Relaxed structures from a DFT study of the gas-phase addition MoO2F2 + H2 → MoH(O)(OH)F2

They can include metastable forms and fragments. Learned potentials proposed many of the starting structures.

A free molecule (2 F, 2 H, 1 Mo and 2 O atoms, singlet), relaxed in ωB97X-D3(BJ):
7
pbc="F F F"
Mo 0.412 -0.07 -0.062
F 1.668 0.827 0.965
F 0.635 -1.541 1.048
H -0.298 1.434 0.184
O -1.346 -0.449 -0.477
H -2.188 -0.159 -0.11
O 1.117 -0.041 -1.547
